Relaxed structures: amorphous SiO2/HfO2 with an oxide layer of 50% Ba and 50% U

Each slab has the added oxide between SiO2 below and HfO2 above. Learned potentials melted, quenched and relaxed it. DFT then relaxed only its middle, for up to 12 steps.

A slab (Ba4Hf24O112Si24U4), relaxed in r2SCAN:
168
Lattice="10.5 0 0 0 10.5 0 0 0 30" pbc="T T F"
O 0.84 8.941 5.119
O 9.098 7.178 5.362
O 5.346 7.885 5.438
O 3.725 9.862 5.382
O 8.989 4.465 5.624
O 6.382 10.398 5.573
O 1.665 0.791 5.686
O 8.192 1.866 5.779
O 4.191 5.452 5.814
O 6.791 5.821 5.839
Si 2.143 9.735 5.823
O 2.261 3.598 5.85
Si 9.937 8.491 5.898
Si 5.168 9.394 6.006
O 8.937 9.77 5.988
Si 8.383 5.905 6.108
Si 5.375 6.476 6.237
Si 7.77 0.373 6.287
Si 1.586 2.216 6.448
Si 9.028 3.075 6.476
Si 2.922 4.879 6.642
O 0.037 2.566 6.654
O 1.899 6.135 6.881
O 2.336 8.826 7.184
O 10.449 7.977 7.353
O 5.347 9.317 7.635
O 8.534 5.994 7.733
Si 1.474 7.513 7.661
O 2.355 1.893 7.835
O 5.153 6.781 7.834
O 7.542 0.557 7.882
O 8.458 3.424 7.973
O 3.437 4.273 8.073
Si 5.214 8.133 8.749
Si 8.52 4.809 8.844
Si 2.932 2.97 8.888
O 1.465 7.263 9.271
Si 7.106 0.813 9.394
O 3.89 8.405 9.611
O 9.898 4.589 9.705
O 4.072 2.365 9.795
O 6.432 7.942 9.816
O 1.764 3.517 9.853
O 5.779 10.488 9.901
O 6.544 2.2 9.978
O 7.408 5.151 9.959
O 8.389 0.295 10.235
O 10.25 1.987 10.513
Si 0.318 3.492 10.488
Si 4.963 1.279 10.608
Si 1.07 7.662 10.786
O 10.107 8.384 10.848
Si 3.666 9.171 11.03
O 3.651 0.266 11.068
Si 9.175 1.134 11.348
Si 6.371 8.113 11.429
Si 7.374 5.351 11.549
O 2.218 8.579 11.489
O 0.901 6.359 11.739
O 4.935 8.652 11.977
O 7.675 8.879 11.993
O 0.361 3.88 12.068
O 6.476 6.601 12.059
Si 9.293 8.969 12.125
O 5.441 1.676 12.168
O 8.829 5.533 12.233
O 8.224 2.09 12.256
O 6.541 4.157 12.251
O 9.76 0.009 12.361
Si 10.428 5.355 12.54
Si 6.713 2.572 12.555
O 9.708 8.102 13.441
O 0.14 5.466 14.149
O 6.649 2.682 14.214
O 1.654 8.26 14.793
Ba 5.813 5.231 14.919
U 0.084 7.411 15.182
O 6.863 9.467 15.239
O 3.718 6.239 15.724
U 6.758 1.251 15.793
O 8.589 1.435 15.823
O 8.774 6.722 15.83
O 4.866 1.208 15.873
Ba 3.913 8.937 16.01
O 9.467 9.202 16.093
Ba 9.632 3.929 16.276
O 2.345 0.373 16.538
O 1.771 3.573 16.63
U 7.779 8.519 16.802
O 0.993 6.491 16.936
Hf 3.071 2.021 17.111
O 6.887 3.344 17.068
O 4.339 3.745 17.073
Hf 2.841 5.253 17.109
O 6.211 7.375 17.067
O 6.791 10.443 17.454
Ba 0.305 0.018 18.032
O 9.418 8.189 18.507
O 4.462 1.558 18.669
O 9.659 2.268 18.748
O 4.327 5.666 18.679
U 5.797 3.558 18.753
O 1.956 2.076 18.867
O 9.792 5.124 18.881
O 1.786 8.498 18.895
O 4.534 8.831 18.868
O 1.84 5.21 19.034
O 6.95 5.36 18.954
Hf 0.502 6.951 19.133
O 7.049 8.727 19.138
O 6.922 1.792 19.185
Hf 5.739 7.107 19.308
Hf 5.843 10.478 19.38
Hf 0.511 3.548 19.49
O 4.438 3.594 20.309
O 9.505 10.488 20.333
Hf 3.074 8.817 20.423
Hf 3.142 1.659 20.503
Hf 8.527 1.784 20.46
Hf 8.425 5.264 20.497
Hf 3.225 5.383 20.538
Hf 8.568 8.74 20.495
O 9.678 6.997 20.726
O 4.375 0.041 20.758
O 7.134 3.611 20.846
O 4.367 7.083 20.79
O 1.903 0.065 20.898
O 1.832 6.964 20.92
O 7.094 6.958 20.934
O 1.953 3.512 21.004
O 9.685 3.531 20.969
O 7.093 10.499 20.984
O 3.018 1.769 22.612
O 8.267 1.78 22.604
O 3.02 5.275 22.611
O 8.27 5.266 22.603
O 3.016 8.771 22.611
O 8.264 8.768 22.603
O 0.492 1.773 22.798
O 5.74 1.773 22.798
O 0.495 5.274 22.803
O 5.743 5.272 22.796
O 0.49 8.773 22.798
O 5.739 8.773 22.799
Hf 1.61 0.023 23.094
Hf 6.856 0.023 23.087
Hf 1.612 3.523 23.094
Hf 6.863 3.523 23.089
Hf 1.611 7.024 23.096
Hf 6.859 7.023 23.086
Hf 4.278 1.771 24.194
Hf 9.525 1.772 24.188
Hf 4.28 5.271 24.192
Hf 9.524 5.27 24.19
Hf 4.274 8.771 24.195
Hf 9.523 8.771 24.187
O 0.173 0.022 24.616
O 2.983 0.021 24.566
O 5.426 0.022 24.619
O 8.233 0.024 24.552
O 0.177 3.521 24.618
O 2.989 3.524 24.564
O 5.431 3.522 24.617
O 8.236 3.525 24.565
O 0.175 7.024 24.619
O 2.986 7.024 24.567
O 5.429 7.021 24.615
O 8.234 7.02 24.556

A slab (Ba4Hf24O112Si24U4), relaxed in r2SCAN:
168
Lattice="10.5 0 0 0 10.5 0 0 0 30" pbc="T T F"
O 9.739 0.756 5.184
O 1.187 9.284 5.314
O 9.006 8.667 5.512
O 8.738 3.546 5.611
O 8.251 6.157 5.596
Si 10.173 9.781 5.771
O 3.973 8.956 5.913
O 6.047 0.08 6.029
O 2.245 6.961 5.971
Si 9.345 2.083 6.095
O 5.645 2.652 6.121
O 3.972 4.904 6.12
O 6.487 8.022 6.183
Si 2.411 8.58 6.186
Si 8.047 7.609 6.309
Si 8.325 4.835 6.533
O 3.032 2.526 6.639
Si 5.438 9.182 6.589
Si 6.451 1.424 6.833
O 0.265 2.458 6.761
Si 4.377 3.445 6.752
Si 2.793 5.747 6.899
O 8.058 1.578 6.955
Si 1.647 2.975 7.394
O 1.712 4.614 7.371
O 6.914 4.845 7.38
O 10.213 9.863 7.392
O 9.506 5.06 7.646
O 2.159 9.079 7.722
O 8.411 7.379 7.918
O 3.34 6.514 8.212
O 5.422 9.258 8.232
O 4.755 3.789 8.313
O 0.404 7.352 8.315
Si 0.667 8.96 8.335
O 5.941 1.275 8.366
Si 9.608 6.411 8.544
O 1.731 2.239 8.823
Si 6.05 4.673 8.761
Si 6.083 10.421 9.242
O 9.886 1.305 9.472
O 7.701 10.13 9.536
O 7.075 3.83 9.658
O 5.327 5.857 9.672
Si 3.703 6.249 9.799
O 0.653 9.417 9.812
Si 0.762 1.955 10.053
O 9.168 6.158 10.054
O 2.713 5.06 10.336
Si 8.762 0.546 10.357
O 0.567 3.401 10.702
O 5.555 0.223 10.756
O 3.477 7.497 10.863
O 8.059 1.74 11.141
Si 7.388 3.222 11.11
O 1.246 0.927 11.246
Si 0.631 9.903 11.315
Si 1.57 4.519 11.36
Si 9.297 5.644 11.607
O 9.505 10.148 11.559
O 8.545 4.175 11.689
O 0.457 5.68 11.737
O 5.945 2.827 11.755
Si 5.526 1.275 12.105
O 1.351 8.781 12.159
Si 2.805 7.993 12.342
O 3.999 1.235 12.581
O 8.496 6.567 12.627
O 2.107 3.924 12.732
Ba 7.008 8.609 12.746
O 3.732 9.18 12.974
O 6.501 0.692 13.273
O 2.583 6.738 13.287
Si 3.444 0.176 13.726
Ba 10.394 2.024 13.861
O 10.065 4.642 13.934
O 1.972 0.565 14.184
O 7.459 3.724 14.182
Hf 1.43 5.265 14.166
U 8.17 5.262 14.806
O 6.184 7.608 14.867
O 8.461 9.521 14.936
O 4.449 0.294 14.999
Hf 6.394 0.949 15.433
O 8.849 6.859 15.471
O 1.689 3.828 15.625
O 0.813 6.343 15.745
O 8.367 1.561 15.762
O 0.563 9.032 15.794
O 3.673 7.938 16.017
O 6.436 5.36 16.171
O 5.631 2.434 16.437
O 9.232 4.21 16.522
U 9.183 8.864 16.528
U 5.557 7.668 16.717
Ba 2.841 1.462 16.8
Hf 1.847 7.847 16.84
O 6.413 10.048 16.86
Hf 0.631 4.726 17.096
Hf 8.956 2.174 17.504
O 2.418 5.99 17.508
Hf 5.871 4.11 17.592
O 7.378 7.8 17.621
O 9.981 0.225 17.763
O 10.088 7.898 17.872
O 0.341 2.822 17.978
O 4.786 8.653 18.341
O 5.101 5.864 18.358
O 4.098 3.452 18.546
O 7.577 3.627 18.517
O 2.091 9.02 18.466
O 7.602 1.147 18.674
O 4.245 0.788 18.979
Hf 5.988 10.415 18.951
O 0.954 4.933 19.124
Hf 3.12 5.243 19.183
O 1.653 1.355 19.62
U 0.471 10.317 19.681
O 9.626 1.614 20.148
Hf 0.532 3.212 20.12
Ba 7.762 6.564 20.055
Hf 3.726 8.568 20.092
Hf 4.356 2.41 20.314
Hf 7.669 2.515 20.299
O 3.197 6.773 20.292
O 9.584 9.294 20.48
O 6.054 1.306 20.602
O 5.862 3.844 20.646
O 5.711 9.166 20.58
O 2.548 3.745 20.679
O 9.23 4.07 20.723
O 2.234 9.636 20.837
O 0.584 2.753 22.367
O 4.109 2.753 22.37
O 7.597 2.751 22.373
O 0.599 8.003 22.366
O 4.119 8.005 22.363
O 7.609 8.002 22.368
O 0.6 0.031 22.559
O 4.104 0.032 22.557
O 7.603 0.032 22.565
O 0.601 5.279 22.566
O 4.107 5.28 22.566
O 7.603 5.282 22.572
Hf 2.353 9.422 22.843
Hf 5.855 9.418 22.847
Hf 9.351 9.417 22.849
Hf 2.352 4.173 22.85
Hf 5.855 4.167 22.859
Hf 9.349 4.166 22.856
Hf 0.596 1.504 23.951
Hf 4.101 1.503 23.951
Hf 7.599 1.504 23.958
Hf 0.605 6.756 23.952
Hf 4.11 6.758 23.951
Hf 7.607 6.758 23.958
O 2.343 2.803 24.317
O 5.849 2.8 24.336
O 9.342 2.801 24.334
O 2.36 8.056 24.315
O 5.86 8.054 24.326
O 9.356 8.053 24.328
O 2.35 0.363 24.369
O 5.846 0.358 24.374
O 9.352 0.358 24.376
O 2.356 5.616 24.375
O 5.854 5.612 24.383
O 9.358 5.611 24.38

A slab (Ba4Hf24O112Si24U4), relaxed in r2SCAN:
168
Lattice="10.5 0 0 0 10.5 0 0 0 30" pbc="T T F"
O 8.508 2.124 5.289
O 2.84 7.321 5.339
O 8 7.351 5.3
O 0.157 7.94 5.257
O 0.565 1.267 5.444
O 5.884 2.443 5.529
O 5.411 6.386 5.504
O 2.162 9.77 5.453
O 3.276 1.653 5.66
O 7.429 4.682 5.657
O 9.048 9.944 5.655
Si 1.643 8.293 5.836
Si 9.534 1 5.922
Si 9.2 8.319 5.906
Si 7.337 3.072 5.963
Si 6.974 6.236 5.976
Si 1.981 0.748 6.069
Si 3.934 6.487 6.198
O 3.195 5.057 6.423
Si 4.66 1.943 6.478
O 4.979 0.571 7.294
O 1.437 8.235 7.433
O 9.583 1.3 7.526
O 9.196 7.953 7.509
O 7.467 2.858 7.571
O 4.41 3.12 7.568
O 7.012 6.582 7.577
O 4.149 7.168 7.64
O 1.915 0.639 7.714
Si 3.121 4.091 7.711
O 1.792 3.168 7.843
O 7.395 0.229 8.141
Si 8.22 1.629 8.329
Si 5.835 0.018 8.547
Si 8.152 7.243 8.537
Si 1.863 1.843 8.806
O 5.482 9.005 8.921
O 3.188 4.967 9.022
Si 1.565 8.208 9.007
Si 4.433 7.794 9.086
O 8.791 5.99 9.408
O 1.203 6.729 9.566
O 3.064 8.516 9.558
O 3.182 1.907 9.716
O 7.81 8.313 9.693
O 0.573 9.259 9.738
O 5.589 1.123 9.766
O 0.705 1.755 9.924
O 8.371 2.003 9.859
O 4.857 6.57 10.115
Si 3.948 5.22 10.391
Si 4.526 2.073 10.58
O 4.686 3.793 10.788
Si 8.914 5.582 10.988
Si 1.303 6.394 11.155
O 8.249 4.153 11.324
Si 7.917 8.389 11.317
Si 0.396 9.212 11.347
Si 8.304 2.517 11.386
O 10.495 5.472 11.443
O 2.748 5.646 11.455
Si 0.74 1.702 11.562
O 9.325 9.145 11.748
O 8.148 6.807 11.8
O 1.145 7.856 11.908
O 0.958 0.092 12.001
O 9.703 2.009 12.047
O 6.704 9.1 12.022
O 4.423 1.52 12.078
O 7.121 1.875 12.251
O 1.614 2.729 12.381
U 5.955 0.36 13.329
Ba 3.829 3.667 13.605
O 9.183 5.395 13.928
O 6.069 5.652 13.911
O 4.62 9.801 13.949
O 1.563 4.999 14.144
U 0.132 3.833 14.243
O 7.431 10.359 14.434
U 7.593 6.565 14.516
Ba 9.971 0.064 14.57
O 9.262 2.671 14.594
O 5.292 1.823 14.993
O 1.368 2.378 15.185
O 8.887 7.774 15.446
O 6.409 7.695 15.843
O 7.576 5.205 16.158
Si 4.657 1.993 16.461
O 3.882 3.482 16.468
O 0.21 4.244 16.585
O 3.292 1.102 16.732
O 0.908 10.203 16.879
Hf 1.908 2.981 17.025
O 8.809 10.326 16.97
Ba 4.972 5.984 17.142
Hf 7.7 8.556 17.156
O 3.248 7.988 17.419
Hf 9.017 4.888 17.466
Hf 2.847 9.807 17.642
O 5.587 1.63 17.748
O 8.344 6.834 18.093
O 8.192 3.409 18.349
O 6.088 8.785 18.276
U 10.2 0.239 18.425
O 1.192 1.816 18.583
O 2.058 4.272 18.584
O 1.515 9.425 19.119
O 8.87 9.049 19.17
O 4.974 3.618 19.383
O 3.925 10.393 19.391
O 8.794 1.175 19.548
O 9.726 5.172 19.511
Ba 1.849 6.762 19.473
Hf 5.278 1.665 19.699
O 4.957 6.691 19.718
Hf 8.611 6.797 20.124
Hf 5.248 8.707 20.066
Hf 8.555 3.497 20.288
O 6.395 0.02 20.436
Hf 1.865 3.414 20.353
O 7.309 5.231 20.599
Hf 5.15 4.99 20.71
O 0.105 0.021 20.755
Hf 8.315 10.062 20.78
Hf 2.13 10.217 20.84
O 3.183 1.89 20.857
O 3.136 4.9 20.918
O 6.839 2.523 20.957
O 10.45 2.912 20.959
O 10.225 7.532 21.006
O 7.088 8.06 20.954
O 3.299 8.454 20.979
O 1.633 3.856 22.598
O 5.13 3.863 22.596
O 8.632 3.857 22.593
O 1.634 9.104 22.597
O 5.132 9.112 22.594
O 8.629 9.108 22.594
O 1.631 1.327 22.79
O 5.131 1.335 22.788
O 8.632 1.33 22.79
O 1.631 6.577 22.791
O 5.131 6.585 22.794
O 8.632 6.58 22.785
Hf 3.38 2.448 23.079
Hf 6.882 2.448 23.077
Hf 10.383 2.444 23.079
Hf 3.38 7.696 23.081
Hf 6.882 7.699 23.077
Hf 10.382 7.693 23.076
Hf 1.631 5.108 24.183
Hf 5.131 5.111 24.182
Hf 8.631 5.11 24.177
Hf 1.631 10.358 24.181
Hf 5.131 10.362 24.178
Hf 8.63 10.359 24.179
O 10.38 9.064 24.548
O 3.38 1.007 24.605
O 6.88 1.009 24.603
O 10.381 1.005 24.609
O 3.382 3.815 24.554
O 6.882 3.816 24.551
O 10.381 3.814 24.551
O 3.379 6.257 24.609
O 6.884 6.258 24.604
O 10.378 6.256 24.606
O 3.382 9.066 24.555
O 6.881 9.066 24.552

A slab (Ba4Hf24O112Si24U4), relaxed in r2SCAN:
168
Lattice="10.5 0 0 0 10.5 0 0 0 31" pbc="T T F"
O 2.934 7.616 5.388
O 2.021 5.082 5.541
O 2.283 10.496 5.756
O 10.009 3.853 5.907
O 4.697 5.555 5.946
Si 3.159 6.142 6.072
O 1.854 2.555 6.161
O 7.084 4.106 6.162
Si 1.091 3.98 6.34
Si 2.674 8.983 6.27
O 6.705 0.15 6.52
Si 2.622 1.268 6.74
O 4.266 1.364 6.727
O 9.384 10.019 6.716
Si 8.585 3.684 6.753
Si 6.032 5.204 6.836
O 4.204 9.258 6.847
Si 5.177 0.056 7.127
O 8.49 2.088 7.097
O 6.965 6.523 7.089
O 1.292 8.655 7.101
Si 8.154 0.487 7.247
O 9.471 7.399 7.32
Si 10.236 8.835 7.512
O 2.877 6.383 7.659
O 1.141 4.42 7.906
O 8.774 4.814 7.933
Si 8.352 6.4 7.952
O 2.164 1.002 8.299
O 5.543 4.683 8.309
Si 2.068 5.465 8.722
O 5.476 10.496 8.689
O 8.065 0.122 8.826
O 10.206 9.215 9.093
O 8.033 6.707 9.511
O 3.296 4.768 9.569
Si 6.724 10.236 9.662
Si 4.903 4.888 9.754
Si 2.007 1.437 9.86
O 1.151 5.97 9.931
O 1.084 2.75 10.21
O 6.576 8.713 10.172
O 5.45 6.328 10.277
O 3.502 1.714 10.425
Si 6.842 7.16 10.502
O 1.404 0.139 10.586
Si 0.11 9.631 10.63
O 5.259 3.69 10.783
O 6.795 0.646 10.989
O 9.36 0.018 11.238
Si 4.131 2.75 11.499
U 1.001 4.416 11.519
O 0.52 8.5 11.663
O 9.463 4.739 11.761
Si 8.037 0.461 12.025
O 2.962 3.701 12.114
O 7.249 6.996 12.063
O 4.77 1.939 12.723
Ba 3.095 8.374 12.722
O 1.393 5.799 12.76
O 8.177 1.869 12.861
O 0.268 3.232 13.188
O 7.654 9.924 13.211
O 4.874 6.499 13.312
O 6.952 4.759 13.398
Si 6.444 6.32 13.354
U 8.817 3.783 13.555
Ba 9.919 7.631 13.736
O 3.586 10.418 14.146
Si 4.332 1.321 14.169
Ba 3.358 4.778 14.577
O 9.431 5.186 14.622
O 7.133 7.058 14.653
O 9.467 0.289 14.931
O 5.871 1.187 14.857
U 7.664 0.501 15.101
O 3.565 2.342 15.126
O 2.114 7.571 15.061
O 7.96 2.79 15.471
O 6.418 9.376 15.78
Si 7.086 7.93 16.016
O 8.7 8.338 16.167
Ba 2.4 0.564 16.558
O 6.04 4.464 16.573
Si 2.436 7.237 16.585
O 3.752 6.288 16.748
Si 7.294 3.478 16.813
O 0.822 3.435 17.044
O 0.434 9.483 17.158
O 1.096 6.52 17.323
O 6.548 7.181 17.322
Si 9.362 9.287 17.324
O 8.562 0.198 17.403
O 8.58 4.202 17.511
O 2.695 8.468 17.672
O 6.739 2.221 17.756
Hf 5.285 5.778 17.963
U 0.049 4.571 18.223
O 3.823 4.233 18.526
O 9.406 8.348 18.677
Hf 1.055 8.222 18.791
O 3.803 1.169 19.026
Hf 7.804 0.973 19.241
Hf 5.134 2.728 19.185
O 6.401 4.466 19.23
O 6.933 9.73 19.315
O 9.634 5.729 19.446
O 1.285 3.739 19.799
O 1.619 6.549 19.91
O 9.229 3.098 19.991
O 4.54 6.42 19.96
O 1.464 9.745 20.095
Hf 3.101 4.99 20.253
O 6.425 1.805 20.372
Hf 7.965 4.725 20.414
Hf 8.108 8.57 20.355
O 9.134 10.487 20.379
Hf 3.233 0.156 20.588
O 7.226 6.727 20.558
O 4.365 3.526 20.959
O 4.565 9.245 21.158
O 9.994 8.231 21.373
Hf 0.241 3.175 21.56
O 1.593 1.314 21.713
Hf 0.659 6.634 21.713
Hf 5.457 7.235 21.663
Hf 0.06 10.308 21.792
O 1.886 4.803 21.936
O 9.671 4.922 22.005
O 4.068 1.138 22.141
O 7.115 4.189 22.126
O 2.333 7.859 22.091
O 6.977 8.89 22.055
O 9.61 1.539 22.347
Hf 5.316 3.393 22.757
O 4.499 5.506 22.762
Hf 5.389 10.201 22.887
O 6.316 1.694 23.237
O 6.86 6.621 23.26
O 4.854 8.102 23.502
O 1.327 9.911 23.5
O 0.962 3.267 23.626
O 1.181 6.526 23.64
O 9.338 9.886 23.624
Hf 2.538 1.274 23.762
Hf 8.144 1.132 23.915
O 3.586 3.093 23.915
Hf 2.481 4.887 23.94
Hf 8.177 4.954 23.88
O 9.223 6.745 23.878
Hf 2.769 8.311 23.949
O 8.832 3.05 24.119
O 3.765 10.235 24.187
Hf 7.84 8.254 24.285
O 6.837 10.048 24.283
O 6.268 4.467 24.66
Hf 5.394 6.331 24.739
O 3.399 6.478 25
Hf 0.145 9.984 25.213
Hf 10.469 3.099 25.32
Hf 0.084 6.637 25.339
O 1.357 1.316 25.425
O 9.353 1.134 25.607
O 1.35 4.742 25.648
O 1.438 8.363 25.579
O 9.374 4.925 25.66
O 6.67 7.458 25.69
O 9.411 8.395 25.764

A slab (Ba4Hf24O112Si24U4), relaxed in r2SCAN:
168
Lattice="10.5 0 0 0 10.5 0 0 0 30" pbc="T T F"
O 0.076 7.246 5.07
O 2.615 6.814 5.246
O 7.717 6.801 5.599
O 5.443 2.107 5.736
O 3.907 4.44 5.65
O 1.752 9.341 5.712
O 6.523 4.466 5.787
Si 1.427 7.761 5.821
O 3.986 0.092 5.896
O 5.176 6.732 5.888
Si 9.23 7.217 5.999
Si 3.738 6.014 6.078
O 6.92 10.473 6.082
Si 5.208 3.607 6.213
O 9.103 8.836 6.185
Si 5.449 0.635 6.416
Si 6.545 5.991 6.355
Si 2.524 10.424 6.643
O 1.488 1.186 6.869
Si 8.323 10.082 6.853
O 9.539 5.99 7.043
O 9.348 0.839 7.054
O 10.342 3.313 7.083
O 1.266 7.563 7.438
Si 0.108 1.765 7.564
O 3.376 6.123 7.663
O 5.057 3.62 7.83
Si 10.142 4.735 7.864
O 5.37 0.556 8.035
O 6.45 5.825 8.006
O 2.964 9.984 8.162
O 7.96 9.428 8.279
Si 2.001 6.512 8.434
O 1.083 5.178 8.474
Si 5.653 4.68 8.893
Si 4.172 0.146 9.041
O 9.11 4.431 9.024
O 0.271 1.81 9.189
O 6.689 3.794 9.774
Si 8.415 9.281 9.807
O 4.559 5.291 9.88
O 2.127 7.121 9.923
O 3.654 1.329 10.055
O 4.76 9.513 10.066
O 9.678 10.233 10.065
Si 8.224 3.909 10.228
O 8.648 7.703 10.154
Si 9.989 1.29 10.541
O 8.71 2.417 10.696
O 7.296 10.004 10.742
O 8.278 5.128 11.309
O 0.047 6.296 11.322
Si 5.788 9.819 11.274
Si 4.155 4.884 11.391
Si 1.665 6.533 11.391
Si 8.964 6.612 11.355
Si 4.088 1.763 11.578
O 4.492 3.315 11.614
O 2.564 5.157 11.566
O 5.377 0.78 11.932
O 0.008 1.14 12.026
O 5.113 5.763 12.344
O 5.885 8.632 12.343
O 2.982 1.578 12.743
O 8.345 7.331 12.666
O 1.932 7.391 12.704
Ba 8.001 1.48 13.339
Si 7.15 8.248 13.349
Ba 1.077 9.709 13.557
Si 5.515 5.798 13.916
O 7.812 9.523 13.989
Si 2.784 2.352 14.237
O 2.093 3.831 14.159
O 6.414 4.546 14.336
O 6.356 7.172 14.341
O 4.097 5.851 14.717
O 0.059 5.839 14.838
U 1.936 5.861 14.827
O 4.239 2.494 14.926
O 1.799 1.306 14.984
O 2.083 7.702 15.357
O 7.34 2.286 15.578
Hf 5.714 3.417 15.927
Ba 8.382 6.214 16.346
O 10.343 2.691 16.427
Ba 4.308 7.435 16.872
O 5.786 5.212 16.956
O 2.314 5.495 17.015
U 1.105 1.544 17.134
O 9.514 0.433 17.185
O 2.238 0.019 17.361
O 9.282 8.391 17.428
Hf 8.149 2.17 17.474
O 2.69 2.96 17.619
O 8.557 4.112 17.67
O 6.187 2.835 17.803
U 9.331 9.609 18.849
O 7.354 0.65 18.974
O 0.654 3.375 18.958
U 2.363 4.545 18.952
Hf 5.973 4.679 18.959
O 4.109 5.976 19.006
O 7.66 5.993 19.104
O 0.793 8.583 19.069
O 7.271 8.639 19.069
O 4.164 8.674 19.098
O 0.731 0.627 19.194
O 9.204 2.211 19.224
O 0.469 5.792 19.203
O 4.092 0.655 19.316
Hf 2.393 9.852 19.533
Hf 9.242 4.467 19.595
O 4.405 3.592 19.688
Hf 5.775 9.93 19.681
O 7.235 3.666 20.174
Hf 0.626 7.204 20.643
O 9.316 8.394 20.58
Hf 7.825 1.878 20.747
Hf 0.456 2.032 20.705
Hf 4.108 7.211 20.7
Hf 7.518 7.246 20.67
Hf 3.934 2.008 20.763
O 2.237 3.152 20.757
O 2.384 5.886 21.011
O 5.821 5.932 21.049
O 2.394 8.403 20.963
O 5.792 8.522 21.106
O 2.325 0.639 21.18
O 9.388 0.552 21.169
O 5.897 0.904 21.16
O 9.3 5.965 21.164
O 9.512 3.292 21.298
O 0.617 1.798 22.835
O 4.108 1.797 22.835
O 7.614 1.793 22.833
O 0.62 7.045 22.816
O 4.103 7.045 22.817
O 7.613 7.039 22.814
O 0.615 4.516 23.028
O 4.115 4.516 23.028
O 7.615 4.511 23.019
O 0.618 9.77 23.018
O 4.114 9.77 23.018
O 7.615 9.766 23.012
Hf 2.365 0.389 23.316
Hf 5.866 0.383 23.31
Hf 9.367 0.383 23.311
Hf 2.365 5.633 23.307
Hf 5.866 5.627 23.302
Hf 9.365 5.626 23.302
Hf 0.615 3.046 24.422
Hf 4.115 3.046 24.422
Hf 7.615 3.044 24.418
Hf 0.617 8.293 24.403
Hf 4.113 8.294 24.403
Hf 7.616 8.292 24.398
O 5.865 1.748 24.788
O 9.365 1.746 24.79
O 2.364 1.75 24.798
O 2.365 4.195 24.841
O 5.868 4.192 24.84
O 9.362 4.191 24.84
O 2.364 7 24.781
O 5.863 6.999 24.768
O 9.366 6.996 24.77
O 2.365 9.443 24.834
O 5.867 9.439 24.83
O 9.364 9.436 24.828
